Relaxed structures: I41/amd YSi2(001) on Fm-3m Ir2P(100)

5 cells of YSi2(001) on 5 of Ir2P(100), with [210] along [01-3]; the film is strained by −1.1% and −1.1% in the plane and +1.6% along its normal. The learned potential PET-MAD placed the film on the substrate, for up to three pairs of terminations. DFT then relaxed up to 6 Å on each side of the interface, with the rest of the substrate held and the rest of the film rigid, and the same atoms of each slab alone.

The interface (50 Ir, 25 P, 40 Si and 20 Y atoms), relaxed in r2SCAN+rVV10:
135
Lattice="3.911 7.822 0 -7.822 3.911 0 0 0 40.32" pbc="T T F"
P -1.955 1.954 6.646
P -5.866 5.864 6.646
P -1.955 5.864 6.646
P 1.956 5.864 6.646
P -1.955 9.775 6.646
Ir -3.909 1.953 7.893
Ir 0.002 1.954 7.893
Ir -5.864 3.909 7.892
Ir -1.953 3.909 7.892
Ir -3.909 5.864 7.893
Ir 0.002 5.864 7.893
Ir -5.864 7.82 7.892
Ir -1.953 7.82 7.892
Ir 1.958 7.82 7.892
Ir -3.909 9.775 7.893
P -7.82 3.911 9.275
P -3.909 3.911 9.275
P 0.002 3.911 9.275
P -3.909 7.822 9.275
P 0.002 7.822 9.275
Ir -3.909 1.955 10.659
Ir 0.002 1.955 10.659
Ir -5.864 3.91 10.658
Ir -1.953 3.91 10.658
Ir -3.909 5.866 10.659
Ir 0.002 5.866 10.659
Ir -5.864 7.821 10.658
Ir -1.953 7.821 10.658
Ir 1.958 7.821 10.658
Ir -3.909 9.777 10.659
P -1.956 1.956 12.029
P -5.867 5.867 12.029
P -1.956 5.867 12.029
P 1.956 5.867 12.029
P -1.956 9.777 12.029
Ir -3.911 1.956 13.411
Ir 0 1.956 13.411
Ir -5.867 3.911 13.411
Ir -1.955 3.911 13.411
Ir 1.956 3.911 13.411
Ir -3.911 5.867 13.411
Ir 0 5.867 13.411
Ir -1.955 7.822 13.411
Ir 1.956 7.822 13.411
Ir -3.911 9.777 13.411
P -3.92 3.908 14.794
P -0.001 3.911 14.784
P -3.904 7.825 14.794
P -0.003 7.83 14.795
P -3.909 11.725 14.795
Ir -0.004 1.952 16.144
Ir -1.958 3.913 16.145
Ir 0.001 5.868 16.144
Ir -5.866 7.819 16.145
Ir -3.902 1.953 16.201
Ir -5.867 3.922 16.199
Ir -3.912 5.866 16.175
Ir -1.957 7.81 16.198
Ir 1.954 7.821 16.18
Ir -3.922 9.779 16.2
P -1.957 9.777 17.518
P -1.913 1.924 17.572
P -1.988 5.818 17.57
P -5.837 5.913 17.57
P 1.91 5.896 17.571
Ir 0.078 2.026 18.908
Ir -1.893 3.826 18.911
Ir 1.887 3.993 18.91
Ir -0.082 5.792 18.908
Ir -5.805 3.899 19.012
Ir -3.913 5.864 18.983
Ir -2.022 7.831 19.009
Ir 1.953 7.821 18.995
Ir -0.02 9.705 19.018
Ir -3.896 9.848 19.016
Si 0.014 0.224 20.25
Si -3.706 3.898 20.243
Si -0.021 7.594 20.249
Si -4.119 7.832 20.238
Si -1.959 9.775 20.49
Y -0.008 3.906 21.251
Y 3.051 6.169 22.047
Y -3.072 1.643 22.055
Y -5.544 4.764 22.076
Y -2.293 6.961 22.075
Si -0.416 1.199 22.863
Si -2.707 4.292 22.919
Si 0.399 6.611 22.869
Si -5.133 7.432 22.922
Si -1.966 9.774 22.893
Si 1.947 7.817 24.219
Si 1.085 2.403 24.255
Si -4.33 3.144 24.253
Si -1.106 5.409 24.256
Si -3.511 8.582 24.253
Y -1.59 2.733 25.496
Y 1.57 5.079 25.497
Y -3.921 5.862 25.469
Y -0.785 8.202 25.453
Y -3.147 11.343 25.453
Si 1.161 2.341 26.631
Si -4.314 3.123 26.631
Si -1.185 5.469 26.631
Si 1.944 7.816 26.631
Si -3.532 8.598 26.631
Si -0.005 3.912 27.921
Si -5.48 4.694 27.921
Si 3.124 6.258 27.921
Si -2.351 7.041 27.921
Si 0.778 9.387 27.921
Y -0.396 1.174 29.043
Y -2.743 4.302 29.043
Y 0.386 6.649 29.043
Y -5.09 7.431 29.043
Y -1.961 9.778 29.043
Si -0.005 3.91 30.244
Si -5.48 4.692 30.244
Si 3.124 6.256 30.244
Si -2.351 7.039 30.244
Si 0.778 9.385 30.244
Si -1.573 2.742 31.519
Si -7.048 3.525 31.519
Si 1.556 5.089 31.519
Si -3.92 5.871 31.519
Si -0.791 8.218 31.519
Y 1.168 2.346 32.706
Y -4.308 3.128 32.706
Y -1.179 5.475 32.706
Y 1.95 7.821 32.706
Y -3.526 8.604 32.706
Si -1.573 2.733 33.813
Si 1.556 5.08 33.813
Si -3.919 5.862 33.813
Si -0.79 8.209 33.813
Si -3.137 11.338 33.813

The strained slab of I41/amd YSi2(001) alone (40 Si and 20 Y atoms), relaxed in r2SCAN+rVV10:
60
Lattice="3.911 7.822 0 -7.822 3.911 0 0 0 26.88" pbc="T T F"
Si -0.405 1.163 6.929
Si -2.752 4.292 6.93
Si 0.377 6.638 6.929
Si -5.098 7.421 6.929
Si -1.969 9.767 6.929
Y -0.014 3.901 8.057
Y -5.489 4.684 8.056
Y 3.115 6.248 8.056
Y -2.36 7.03 8.057
Y 0.768 9.377 8.057
Si -0.405 1.164 9.21
Si -2.752 4.293 9.21
Si 0.377 6.64 9.21
Si -5.099 7.422 9.21
Si -1.97 9.768 9.21
Si 1.16 2.337 10.462
Si -4.316 3.119 10.462
Si -1.187 5.465 10.462
Si 1.942 7.812 10.462
Si -3.533 8.594 10.462
Y -1.577 2.728 11.634
Y 1.551 5.074 11.634
Y -3.924 5.856 11.634
Y -0.795 8.203 11.634
Y -3.142 11.332 11.634
Si 1.158 2.336 12.791
Si -4.317 3.118 12.791
Si -1.188 5.465 12.791
Si 1.94 7.811 12.791
Si -3.535 8.593 12.791
Si -0.008 3.907 14.081
Si -5.483 4.689 14.081
Si 3.121 6.254 14.081
Si -2.354 7.036 14.081
Si 0.775 9.382 14.081
Y -0.399 1.169 15.203
Y -2.746 4.298 15.203
Y 0.383 6.644 15.203
Y -5.093 7.426 15.203
Y -1.964 9.773 15.203
Si -0.008 3.905 16.404
Si -5.483 4.687 16.404
Si 3.121 6.252 16.404
Si -2.354 7.034 16.404
Si 0.775 9.38 16.404
Si -1.576 2.738 17.679
Si 1.553 5.084 17.679
Si -3.923 5.866 17.679
Si -0.794 8.213 17.679
Si -3.14 11.342 17.679
Y 1.165 2.341 18.866
Y -4.311 3.123 18.866
Y -1.182 5.47 18.866
Y 1.947 7.817 18.866
Y -3.528 8.599 18.866
Si -1.576 2.729 19.973
Si 1.553 5.075 19.973
Si -3.922 5.857 19.973
Si -0.793 8.204 19.973
Si -3.14 11.333 19.973
